Relaxed structures from a DFT study of these cases:
- an O vacancy near the interface of amorphous HfO2 on amorphous InGaZn4O7
- an O vacancy with added H near the interface of amorphous HfO2 on amorphous InGaZn4O7

They can include metastable forms and reference structures, such as a clean host or a free molecule. Learned potentials proposed many of the starting structures, and made any amorphous part.

A periodic cell (Ga11HHf40In11O156Zn44, charge +1), relaxed in r2SCAN:
263
Lattice="11 0 0 0 11 0 0 0 26.5684" pbc="T T T"
O 4.364 8.579 0.191
O 10.938 7.091 0.546
O 2.891 6.452 0.728
In 1.443 2.491 0.828
O 6.762 8.94 0.925
O 9.71 9.471 0.865
Zn 0.169 10.739 1.035
Zn 7.324 7.075 1.091
O 6.165 5.52 1.329
Zn 5.913 1.752 1.402
O 1.191 4.444 1.477
Zn 2.836 8.352 1.483
O 1.831 9.936 1.645
In 7.985 10.485 1.584
O 5.147 10.944 1.551
O 10.852 1.534 2
Zn 4.432 5.992 1.988
Zn 3.323 0.049 2.2
Zn 10.169 7.929 2.156
O 7.801 1.398 2.362
O 2.604 1.877 2.483
Zn 5.512 9.098 2.505
O 5.403 3.209 2.558
O 8.901 4.091 2.656
Zn 6.93 4.328 2.691
Ga 9.309 2.329 2.775
O 8.441 7.21 2.758
Zn 1.565 5.505 2.949
O 4.226 7.739 2.933
O 3.378 5.335 3.621
O 0.135 6.574 3.601
O 7.055 9.899 3.577
Zn 0.999 1.713 3.658
In 3.799 3.134 3.774
O 10.221 9.2 3.948
In 9.076 5.664 4.094
O 4.008 10.615 4.063
Zn 8.197 8.569 4.33
Zn 5.854 0.218 4.377
O 10.041 1.896 4.5
O 7.115 4.877 4.611
O 2.202 8.358 4.62
Ga 3.606 6.995 4.672
Ga 0.401 7.999 4.759
Zn 10.208 10.95 4.809
O 2.005 3.07 4.928
O 5.16 2.023 5.042
O 1.284 0.273 5.214
Ga 2.764 10.03 5.211
Zn 6.452 3.355 5.497
O 8.314 7.177 5.646
O 5.072 7.364 5.733
O 10.126 4.947 5.803
Zn 1.092 4.712 5.909
Zn 9.625 3.05 6.128
Zn 6.557 6.132 6.097
O 2.457 6.082 6.207
Ga 1.608 1.812 6.3
O 9.209 10.567 6.392
O 6.152 10.818 6.38
O 0.141 7.859 6.567
Zn 5.431 8.98 6.737
Zn 4.83 1.282 6.793
O 7.834 2.442 6.764
O 5.377 4.501 6.873
O 3.345 9.494 6.923
Ga 7.785 0.528 7.014
O 0.438 3.005 7.027
In 9.481 6.578 7.321
O 2.957 1.183 7.35
Zn 3.752 5.323 7.493
Zn 2.026 7.728 7.513
Zn 10.394 9.5 7.49
H 0.099 0.587 7.787
O 7.644 5.556 7.961
In 6.609 3.689 8.434
O 6.371 8.364 8.357
Ga 2.676 10.557 8.425
O 5.274 2.041 8.526
O 1.213 9.356 8.586
O 10.695 5.598 8.723
O 7.688 0.315 8.815
Zn 0.663 3.933 8.773
O 3.425 6.997 8.829
O 9.415 8.37 8.794
O 2.635 4.2 8.868
Zn 3.354 2.414 9.208
Ga 0.231 1.014 9.306
Zn 4.658 8.401 9.451
In 6.773 6.506 9.611
O 4.164 10.284 9.59
Zn 5.742 0.587 9.699
O 2.042 0.856 9.767
O 10.67 2.653 9.832
In 7.733 9.383 9.82
O 5.341 4.962 9.997
O 10.136 10.969 10.348
O 7.377 3.186 10.423
In 3.28 5.577 10.442
In 10.968 9.036 10.365
Zn 8.277 1.412 10.453
Ga 10.31 5.994 10.455
O 8.459 6.182 10.883
O 6.071 8.048 10.859
O 4.097 2.134 11.032
O 0.626 7.174 10.973
O 6.917 0.022 11.14
Zn 5.58 3.425 11.361
In 3.316 0.035 11.521
O 8.981 8.93 11.515
Zn 8.455 4.326 11.644
O 10.45 4.619 11.71
Zn 10.79 2.667 11.767
O 1.582 9.821 11.863
O 2.304 4.629 12.066
O 3.728 6.939 12.069
Zn 2.086 7.991 12.172
Zn 9.431 10.707 12.239
O 9.091 1.661 12.301
Zn 2.755 2.705 12.398
Zn 8.315 7.444 12.557
Ga 5.176 7.993 12.581
O 4.698 9.781 12.576
O 1.025 1.855 12.972
Zn 6.366 10.819 12.974
Zn 0.571 5.47 13.087
O 5.142 4.053 13.16
O 3.702 0.979 13.446
O 6.56 7.059 13.407
O 8.187 4.147 13.56
Zn 3.486 5.148 13.617
Zn 1.037 10.918 13.704
O 6.541 1.656 13.799
O 1.387 7.149 13.753
Ga 8.271 2.317 13.876
O 9.557 6.696 13.879
O 10.215 10.013 13.866
Zn 6.485 5.122 13.968
Zn 10.748 8.161 14.329
O 7.162 9.608 14.283
O 2.948 3.243 14.393
O 10.928 4.297 14.636
Zn 4.068 10.293 14.592
Hf 4.8 2.264 14.684
O 4.52 8.23 14.699
O 2.172 9.749 14.856
Hf 1.137 2.725 14.995
O 9.315 1.548 15.181
Hf 9.274 5.289 15.342
O 3.096 5.785 15.433
Hf 2.577 7.742 15.405
Hf 8.744 10.35 15.367
Hf 6.508 7.866 15.525
O 0.985 0.887 15.609
O 7.257 5.916 15.611
O 4.756 0.702 16.007
O 5.096 3.79 16.034
O 0.643 7.949 16.146
O 8.469 8.364 16.107
O 8.194 3.778 16.224
O 7.532 0.475 16.544
O 10.252 10.014 16.612
O 1.834 3.341 16.818
Hf 1.31 10.293 16.868
O 5.359 6.569 17.011
O 5.87 9.109 17.008
Hf 3.383 4.667 17.125
O 9.807 6.038 17.132
Hf 8.729 2.084 17.218
O 2.902 8.787 17.171
Hf 6.591 4.719 17.371
Hf 10.092 8.045 17.458
Hf 5.836 0.076 17.661
O 1.938 0.709 18.088
O 10.239 3.522 18.065
Hf 4.462 7.925 18.188
O 10.138 1.035 18.299
O 7.229 2.855 18.321
O 2.965 6.242 18.341
Hf 0.897 2.313 18.517
O 4.874 4.266 18.501
O 0.331 9.387 18.635
O 7.666 5.809 18.743
O 8.745 8.652 18.923
O 7.471 0.267 19.01
O 4.719 9.878 18.964
O 5.08 1.485 19.212
O 2.296 3.798 19.241
Hf 9.545 5.109 19.19
O 0.274 6.837 19.338
Hf 9.341 10.6 19.559
O 5.607 7.41 19.841
Hf 4.171 3.221 20.086
Hf 1.822 5.662 20.108
Hf 7.182 1.968 20.308
Hf 7.637 7.679 20.299
O 8.625 3.619 20.379
Hf 1.043 8.752 20.374
O 0.603 1.984 20.517
O 2.371 10.297 20.547
Hf 4.333 10.954 20.556
O 10.918 4.663 20.749
O 2.716 7.554 20.669
O 8.955 1.099 20.852
O 8.951 6.388 20.945
O 5.88 3.395 21.114
O 10.85 10.318 21.051
O 3.309 1.655 21.175
O 3.569 4.997 21.205
O 8.319 9.496 21.292
O 6.137 0.5 21.439
Hf 9.982 2.72 21.568
Hf 4.663 7.346 21.681
Hf 1.562 0.698 21.822
O 4.676 9.42 21.895
O 10.93 7.958 22.072
O 6.679 7.962 22.174
O 1.385 5.908 22.337
Hf 10.194 5.871 22.472
O 7.841 2.503 22.686
O 5.725 5.856 22.673
Hf 6.548 10.018 22.726
Hf 9.843 9.837 22.834
O 10.822 1.12 22.945
O 1.722 3.238 22.961
Hf 6.525 4.034 22.976
O 1.644 9.692 22.985
O 10.283 3.908 23.209
Hf 2.95 4.657 23.151
O 8.255 5.452 23.449
O 3.554 7.247 23.39
Hf 1.527 7.693 23.45
O 4.609 3.445 23.637
O 8.248 10.842 23.583
O 2.352 0.973 23.77
O 8.818 8.219 23.778
Hf 7.077 7.042 24.097
O 5.697 0.555 24.245
Hf 0.519 2.436 24.471
O 10.959 6.679 24.496
O 6.017 8.854 24.53
Hf 7.737 1.479 24.659
O 10.77 9.633 24.714
Hf 4.043 1.85 24.853
Zn 9.107 4.104 24.893
O 2.471 5.627 24.9
O 7.154 3.545 24.985
Hf 1.823 10.404 24.966
O 9.525 2.052 25.111
O 5.568 6.094 25.287
O 2.131 8.389 25.288
Hf 3.878 7.133 25.504
O 2.37 2.879 25.584
Hf 9.833 8.066 25.628
O 10.951 4.063 25.739
O 3.633 10.984 25.776
O 8.172 6.97 25.91
O 0.809 0.832 26.047
Hf 5.529 10.149 26.078
Zn 5.876 4.369 26.271
O 7.235 0.39 26.352
O 5.075 2.573 26.386
Hf 1.04 5.609 26.36

A periodic cell (Ga11HHf40In11O156Zn44, charge +3), relaxed in r2SCAN:
263
Lattice="11 0 0 0 11 0 0 0 26.5684" pbc="T T T"
O 4.342 8.569 0.216
O 10.927 7.12 0.593
In 1.481 2.481 0.837
O 9.694 9.517 0.844
O 2.821 6.468 0.854
O 6.758 8.92 0.953
Zn 0.18 10.749 1.019
Zn 7.357 7.062 1.099
O 6.215 5.499 1.347
Zn 5.883 1.772 1.423
O 1.134 4.421 1.439
Zn 2.839 8.393 1.526
In 7.961 10.499 1.573
O 5.155 10.948 1.573
O 1.827 9.97 1.712
O 10.864 1.529 1.973
Zn 4.513 6.015 2.004
Zn 10.14 8.039 2.124
Zn 3.336 0.075 2.235
O 7.779 1.398 2.377
Zn 5.522 9.113 2.53
O 2.595 1.911 2.564
O 5.417 3.206 2.621
O 8.934 4.066 2.645
Ga 9.316 2.302 2.728
Zn 6.963 4.304 2.712
Zn 1.759 5.643 2.683
O 8.532 7.145 2.764
O 4.262 7.734 2.947
O 3.448 5.319 3.631
O 7.116 9.875 3.594
Zn 0.967 1.722 3.658
In 3.789 3.164 3.83
O 0.357 6.293 3.879
O 10.281 9.102 3.943
In 9.177 5.585 4.1
O 4.073 10.577 4.062
Zn 8.18 8.467 4.292
Zn 5.906 0.222 4.363
O 10.049 1.83 4.457
O 7.208 4.819 4.643
O 2.244 8.353 4.594
Ga 3.681 6.995 4.679
Ga 0.468 7.928 4.768
Zn 10.259 10.874 4.781
O 5.13 1.994 5.058
O 1.92 3.136 5.067
O 1.328 0.247 5.189
Ga 2.809 10.009 5.194
Zn 6.433 3.322 5.475
Zn 1.122 5.008 5.511
O 8.433 7.107 5.617
O 5.189 7.367 5.687
O 10.206 4.785 5.871
Zn 9.565 2.964 6.032
Zn 6.614 6.089 6.088
O 2.567 6.141 6.164
Ga 1.661 1.761 6.275
O 6.237 10.791 6.363
O 9.417 10.716 6.495
O 0.203 7.776 6.585
Zn 5.495 8.966 6.71
Zn 4.887 1.223 6.805
O 7.823 2.404 6.761
O 5.383 4.464 6.86
O 3.387 9.47 6.915
Ga 7.845 0.503 7.033
O 2.996 1.169 7.337
O 0.188 2.382 7.263
In 9.531 6.482 7.319
Zn 3.746 5.265 7.455
Zn 2.098 7.759 7.477
Zn 10.411 9.41 7.458
O 7.652 5.534 7.921
H 10.851 1.786 7.953
O 6.407 8.341 8.339
In 6.645 3.664 8.408
Ga 2.718 10.564 8.41
O 5.336 2.002 8.519
O 1.18 9.479 8.507
O 10.664 5.462 8.739
O 7.754 0.279 8.832
O 2.618 4.155 8.813
O 3.428 6.998 8.817
O 9.44 8.31 8.781
Zn 0.675 3.845 8.873
Zn 3.471 2.44 9.197
Zn 4.674 8.395 9.419
O 4.247 10.283 9.546
In 6.749 6.489 9.559
Zn 5.852 0.599 9.733
O 2.219 0.868 9.764
In 7.733 9.337 9.822
O 10.727 2.577 9.964
O 5.335 4.94 9.967
In 10.966 9.03 10.296
Zn 8.447 1.443 10.398
O 7.426 3.179 10.398
In 3.273 5.574 10.405
Ga 10.289 6.033 10.421
O 10.189 10.969 10.425
Ga 0.618 1.076 10.554
O 8.433 6.198 10.832
O 6.069 8.028 10.838
O 0.664 7.177 10.864
O 4.192 2.141 11.029
O 7.043 0.023 11.175
Zn 5.629 3.444 11.364
In 3.466 0.025 11.506
O 8.999 8.879 11.487
Zn 8.365 4.4 11.652
O 1.65 9.854 11.736
O 10.394 4.753 11.765
Zn 10.621 2.913 12.03
O 2.286 4.615 12.008
O 3.733 6.924 12.065
Zn 2.102 8.018 12.083
O 1.065 1.61 12.349
Zn 9.294 10.666 12.25
O 9.097 1.687 12.362
Zn 2.78 2.701 12.352
Zn 8.313 7.415 12.544
Ga 5.195 7.972 12.569
O 4.777 9.775 12.575
Zn 6.408 10.835 12.991
Zn 0.571 5.555 13.102
O 5.124 4.059 13.153
O 3.722 0.98 13.424
O 6.571 7.042 13.404
Zn 3.481 5.182 13.538
O 8.145 4.169 13.565
Zn 1.05 10.952 13.646
O 1.383 7.225 13.675
O 6.528 1.659 13.827
O 10.218 10.048 13.838
Ga 8.243 2.343 13.92
O 9.562 6.713 13.883
Zn 6.432 5.118 14.05
O 2.871 3.211 14.316
Zn 10.737 8.202 14.311
O 7.207 9.607 14.289
O 10.905 4.26 14.559
Zn 4.089 10.306 14.586
Hf 4.787 2.275 14.68
O 4.555 8.254 14.686
O 2.179 9.775 14.796
O 9.295 1.559 15.212
Hf 1.203 2.886 15.245
Hf 9.263 5.314 15.344
Hf 2.585 7.781 15.34
O 1.041 0.965 15.43
O 3.056 5.802 15.351
Hf 8.787 10.372 15.389
Hf 6.559 7.923 15.499
O 7.263 5.963 15.651
O 4.754 0.712 16.004
O 5.115 3.83 15.982
O 0.659 7.93 16.093
O 8.518 8.399 16.123
O 8.193 3.792 16.217
O 7.548 0.449 16.584
O 10.332 10.056 16.591
Hf 1.354 10.339 16.812
O 1.921 3.495 16.935
O 5.223 6.481 17.012
O 5.893 9.074 17.028
Hf 3.492 4.87 17.133
O 9.821 6.047 17.119
O 2.928 8.823 17.101
Hf 8.731 2.093 17.224
Hf 6.603 4.701 17.385
Hf 10.168 8.048 17.47
Hf 5.825 0.081 17.675
O 1.884 0.817 17.995
O 10.269 3.538 18.026
Hf 4.449 7.945 18.18
O 7.204 2.837 18.299
O 10.093 1.051 18.352
O 2.953 6.316 18.424
O 4.872 4.252 18.508
Hf 0.861 2.362 18.632
O 0.473 9.351 18.566
O 7.662 5.816 18.721
O 8.806 8.651 18.943
O 4.678 9.899 18.947
O 7.408 0.245 19.051
O 5.062 1.498 19.225
Hf 9.545 5.141 19.192
O 0.225 6.814 19.319
O 2.237 3.809 19.396
Hf 9.277 10.617 19.591
O 5.58 7.426 19.846
Hf 4.139 3.239 20.11
Hf 1.766 5.666 20.198
Hf 7.138 1.973 20.312
O 8.621 3.598 20.333
Hf 7.622 7.701 20.304
Hf 1.029 8.787 20.374
O 2.343 10.335 20.534
O 0.54 1.977 20.57
Hf 4.315 10.962 20.566
O 10.876 4.682 20.777
O 2.632 7.567 20.805
O 8.891 1.085 20.898
O 8.904 6.381 20.952
O 10.81 10.316 21.037
O 5.862 3.408 21.127
O 3.288 1.665 21.178
O 3.572 5.044 21.256
O 8.273 9.498 21.297
O 6.101 0.517 21.468
Hf 9.905 2.72 21.611
Hf 4.644 7.316 21.698
Hf 1.548 0.711 21.852
O 4.651 9.41 21.888
O 10.902 7.947 22.071
O 6.655 7.953 22.184
O 1.35 5.875 22.392
Hf 10.148 5.886 22.501
O 7.849 2.53 22.692
O 5.716 5.856 22.722
Hf 6.515 10.012 22.73
Hf 9.825 9.841 22.841
O 10.805 1.1 22.978
O 1.702 3.216 22.972
Hf 6.497 4.034 22.994
O 1.613 9.704 22.964
O 10.255 3.911 23.225
Hf 2.925 4.641 23.195
O 3.549 7.218 23.43
Hf 1.529 7.707 23.415
O 8.236 5.454 23.473
O 8.222 10.836 23.585
O 4.588 3.438 23.652
O 2.384 0.953 23.767
O 8.81 8.213 23.781
Hf 7.052 7.047 24.118
O 5.672 0.557 24.265
Hf 0.482 2.439 24.488
O 10.964 6.695 24.519
O 6.005 8.861 24.543
Hf 7.718 1.466 24.668
O 10.758 9.644 24.712
Hf 4.035 1.839 24.867
Zn 9.062 4.1 24.903
O 7.118 3.529 24.994
O 2.481 5.588 24.98
Hf 1.815 10.405 24.955
O 9.498 2.042 25.136
O 5.547 6.11 25.334
O 2.119 8.389 25.272
Hf 3.839 7.118 25.538
O 2.342 2.872 25.574
Hf 9.828 8.078 25.622
O 10.894 4.077 25.723
O 3.615 10.979 25.808
O 8.176 6.972 25.915
O 0.812 0.83 26.042
Hf 5.507 10.14 26.091
Zn 5.857 4.367 26.282
Hf 0.969 5.608 26.34
O 7.209 0.384 26.354
O 5.028 2.589 26.425

A periodic cell (Ga11HHf40In11O156Zn44, charge +3), relaxed in r2SCAN:
263
Lattice="11 0 0 0 11 0 0 0 26.5684" pbc="T T T"
O 4.354 8.543 0.225
O 10.947 7.098 0.606
In 1.406 2.462 0.846
O 2.829 6.428 0.852
O 6.787 8.876 0.928
O 9.69 9.476 0.867
Zn 0.176 10.708 1.023
Zn 7.388 7.024 1.089
O 6.25 5.475 1.339
Zn 5.879 1.733 1.415
O 1.092 4.407 1.446
Zn 2.832 8.35 1.507
In 7.951 10.47 1.574
O 5.146 10.904 1.577
O 1.813 9.916 1.727
O 10.823 1.46 2.023
Zn 4.523 5.952 1.968
Zn 10.187 8.018 2.147
Zn 3.324 0.033 2.218
O 7.739 1.33 2.443
O 2.561 1.86 2.539
O 5.391 3.217 2.549
Zn 5.523 9.05 2.474
O 8.919 3.953 2.695
Zn 6.959 4.274 2.716
Zn 1.759 5.618 2.675
Ga 9.287 2.188 2.847
O 8.585 7.069 2.791
O 4.276 7.681 2.929
O 3.455 5.261 3.583
O 7.056 9.807 3.582
Zn 0.955 1.558 3.665
In 3.772 3.104 3.78
O 0.358 6.22 3.936
O 10.281 9.014 4.001
In 9.241 5.483 4.073
O 3.988 10.631 4.099
Zn 8.197 8.431 4.212
Zn 5.86 0.161 4.372
O 10.021 1.723 4.571
O 7.241 4.932 4.633
Ga 3.709 6.933 4.635
O 2.252 8.277 4.592
Ga 0.473 7.868 4.85
O 5.199 2.061 4.994
O 1.876 3.032 5.042
Zn 10.171 10.752 4.988
O 1.226 0.14 5.195
Ga 2.741 9.964 5.186
Zn 6.487 3.396 5.455
Zn 1.146 4.882 5.456
O 5.14 7.387 5.721
O 8.393 7.296 5.804
O 10.213 4.707 5.918
O 2.627 5.978 6.077
Zn 6.607 6.144 6.113
Zn 9.657 2.828 6.216
Ga 1.539 1.685 6.279
O 8.901 10.466 6.385
O 6.02 10.832 6.389
Zn 4.821 1.386 6.739
O 0.333 7.719 6.68
O 7.788 2.466 6.786
O 5.444 4.516 6.833
Zn 5.248 8.992 6.812
Ga 7.62 0.602 7.035
O 3.218 9.389 6.954
Zn 8.239 8.819 7.13
O 2.985 1.113 7.211
In 9.672 6.38 7.327
Zn 2.199 7.522 7.317
O 0.172 2.069 7.439
Zn 3.792 5.215 7.459
H 0.627 9.353 7.601
O 7.715 5.542 7.931
O 6.552 8.485 8.194
In 6.627 3.743 8.445
O 0.911 9.877 8.384
Ga 2.703 10.629 8.371
O 5.207 2.15 8.482
O 3.438 6.964 8.724
O 9.165 8.11 8.717
O 7.533 0.392 8.84
Zn 0.693 3.885 8.812
O 2.621 4.21 8.823
O 10.803 5.543 8.809
Ga 0.206 1.168 9.219
Zn 3.33 2.453 9.199
In 6.909 6.629 9.524
O 2.006 0.963 9.619
O 4.101 10.291 9.598
Zn 5.622 0.811 9.782
Zn 4.357 8.352 9.785
O 10.632 2.745 9.923
In 10.569 9.074 9.95
O 5.397 5.066 9.976
In 7.415 9.567 9.976
O 10.034 0.087 10.126
O 7.386 3.245 10.43
In 3.331 5.611 10.416
Zn 8.282 1.471 10.464
Ga 10.35 6.064 10.497
O 0.505 7.463 10.796
O 6.074 8.108 10.775
O 8.495 6.22 10.897
O 4.114 2.174 11.005
O 6.79 0.23 11.2
Zn 5.6 3.519 11.362
O 8.88 9.074 11.429
O 3.64 7.443 11.541
In 3.337 0.102 11.563
Zn 8.505 4.382 11.639
Zn 10.806 2.755 11.834
O 10.55 4.729 11.759
O 1.555 10.095 11.915
Zn 1.885 8.212 12.034
O 2.481 4.755 12.131
Zn 9.607 10.765 12.171
O 9.135 1.679 12.3
Zn 2.803 2.761 12.442
Zn 8.316 7.531 12.53
Ga 5.095 8.049 12.618
O 4.744 9.862 12.602
O 1.062 1.966 12.999
Zn 6.384 10.898 13.054
O 5.168 4.077 13.178
Zn 0.652 5.513 13.159
O 6.537 7.081 13.309
O 3.762 1.064 13.444
O 8.238 4.171 13.54
O 1.442 7.232 13.632
Zn 1.057 10.972 13.725
Zn 3.532 5.044 13.823
O 10.222 10.035 13.833
O 6.593 1.706 13.877
Ga 8.323 2.347 13.888
Zn 6.539 5.163 13.916
O 9.535 6.759 13.861
Zn 10.758 8.191 14.297
O 7.186 9.604 14.267
O 2.956 3.238 14.456
O 4.505 8.153 14.577
Zn 4.061 10.342 14.589
Hf 4.839 2.283 14.74
O 10.956 4.365 14.656
O 2.204 9.78 14.876
Hf 1.123 2.754 15.041
O 9.37 1.582 15.19
Hf 9.277 5.338 15.34
Hf 2.554 7.76 15.372
Hf 8.769 10.36 15.361
O 3.033 5.799 15.511
Hf 6.521 7.888 15.492
O 1.008 0.898 15.604
O 7.255 5.944 15.573
O 4.765 0.7 16.01
O 5.072 3.827 16.059
O 0.628 7.884 16.083
O 8.467 8.384 16.112
O 8.203 3.811 16.213
O 7.561 0.476 16.541
O 10.298 9.999 16.568
O 1.818 3.355 16.854
O 5.837 9.116 16.945
Hf 1.341 10.311 16.884
O 5.363 6.568 17.005
O 9.793 6.047 17.147
O 2.903 8.765 17.148
Hf 8.746 2.109 17.212
Hf 3.362 4.683 17.219
Hf 6.585 4.727 17.368
Hf 10.106 8.051 17.447
Hf 5.854 0.07 17.665
O 1.952 0.728 18.095
O 10.233 3.519 18.072
Hf 4.468 7.915 18.178
O 10.137 1.021 18.292
O 7.224 2.843 18.303
O 2.988 6.268 18.425
Hf 0.888 2.316 18.541
O 4.884 4.26 18.531
O 0.357 9.373 18.608
O 7.653 5.809 18.749
O 8.759 8.636 18.923
O 7.461 0.239 19.014
O 4.74 9.863 18.952
O 5.083 1.474 19.216
Hf 9.532 5.108 19.201
O 2.304 3.811 19.25
O 0.285 6.835 19.361
Hf 9.333 10.591 19.558
O 5.588 7.401 19.854
Hf 4.169 3.206 20.111
Hf 1.806 5.651 20.171
Hf 7.17 1.95 20.299
Hf 7.63 7.667 20.3
O 8.616 3.6 20.375
Hf 1.026 8.732 20.374
O 0.598 1.976 20.53
O 2.365 10.277 20.533
Hf 4.328 10.93 20.552
O 10.907 4.656 20.76
O 2.663 7.535 20.792
O 8.94 1.078 20.853
O 8.941 6.373 20.95
O 10.839 10.295 21.045
O 5.881 3.374 21.125
O 3.304 1.632 21.177
O 3.57 4.981 21.242
O 8.309 9.476 21.294
O 6.129 0.478 21.441
Hf 9.963 2.698 21.575
Hf 4.661 7.316 21.7
Hf 1.559 0.673 21.82
O 4.662 9.393 21.899
O 10.916 7.933 22.085
O 6.674 7.937 22.185
O 1.367 5.863 22.39
Hf 10.179 5.85 22.483
O 7.845 2.478 22.698
O 5.723 5.834 22.713
Hf 6.529 9.996 22.729
Hf 9.829 9.815 22.831
O 10.817 1.091 22.945
O 1.729 3.218 22.988
Hf 6.523 4.007 22.983
O 1.645 9.676 22.975
O 10.274 3.879 23.209
Hf 2.958 4.636 23.19
O 3.556 7.186 23.429
Hf 1.539 7.686 23.427
O 8.252 5.427 23.454
O 8.233 10.807 23.593
O 4.609 3.414 23.654
O 2.349 0.945 23.772
O 8.817 8.191 23.793
Hf 7.071 7.016 24.11
O 5.681 0.516 24.257
Hf 0.508 2.407 24.47
O 10.979 6.665 24.532
O 6 8.82 24.544
Hf 7.731 1.45 24.659
O 10.77 9.615 24.713
Hf 4.027 1.824 24.864
Zn 9.086 4.071 24.887
O 7.145 3.514 24.989
O 2.506 5.561 24.988
Hf 1.817 10.38 24.958
O 9.517 2.009 25.119
O 5.563 6.08 25.334
O 2.134 8.362 25.284
Hf 3.861 7.096 25.53
O 2.348 2.83 25.606
Hf 9.839 8.05 25.625
O 10.916 4.042 25.715
O 3.623 10.95 25.794
O 8.203 6.92 25.91
O 0.806 0.796 26.063
Hf 5.514 10.118 26.071
Zn 5.88 4.333 26.275
Hf 0.98 5.585 26.329
O 7.203 0.373 26.366
O 5.058 2.55 26.399
